Crystal record: Cs2RbCd12As9 (Cmmm)

Cs2RbCd12As9 was modelled from CsMg4As3 (P4/mmm; itself a constructed crystal) by replacing 33.3% of the Cs by Rb in an ordered pattern, then replacing Mg by Cd.

We optimised the atoms and lattice with plane-wave PBEsol in VASP, keeping the symmetry. We then ran the hybrid HSE06 (VASP) on the result. For comparison we relaxed it with the machine-learned potential PET-MAD-S 1.6.

Computing times, on virtual CPUs of a shared Intel Xeon server
Method | k-points | One run
PBEsol (VASP) | 5×5×3 | 4.3 min on 12 CPUs
HSE06 (VASP) | 3×3×2 | 56 min on 16 CPUs
PET-MAD-S 1.6 | n/a | under 1 s on 1 CPU
One run is the wall time to compute the 24-atom cell from scratch, at fixed geometry with those k-points, plus any analysis of its bands, orbitals and charges, which differs between methods.

Orthorhombic, Cmmm (No. 65), with a = 6.330 Å, b = 18.982 Å, c = 10.630 Å
Cd 16r (0.250, 0.0833, 0.3347), 8m (1/4, 1/4, 0.3338)
As 2d (0, 0, 1/2), 4j (0, 0.3329, 1/2), 4l (0, 1/2, 0.1920), 8n (0, 0.1661, 0.1919)
Rb 2a (0, 0, 0)
Cs 4i (0, 0.3335, 0)

Band gap (eV): PBEsol gives 0.10, HSE06 gives 0.76
Formation energy (eV/atom): PBEsol gives −0.219, PET-MAD-S 1.6 gives −0.361
Volume per atom (Å³): PBEsol gives 26.61, PET-MAD-S 1.6 gives 27.73
Bulk modulus (GPa): PET-MAD-S 1.6 gives 30

The PBEsol gap is so narrow that the bands may be crossed or inverted.

At 0 K, PET-MAD-S 1.6 finds no imaginary vibration in a supercell of 48 atoms.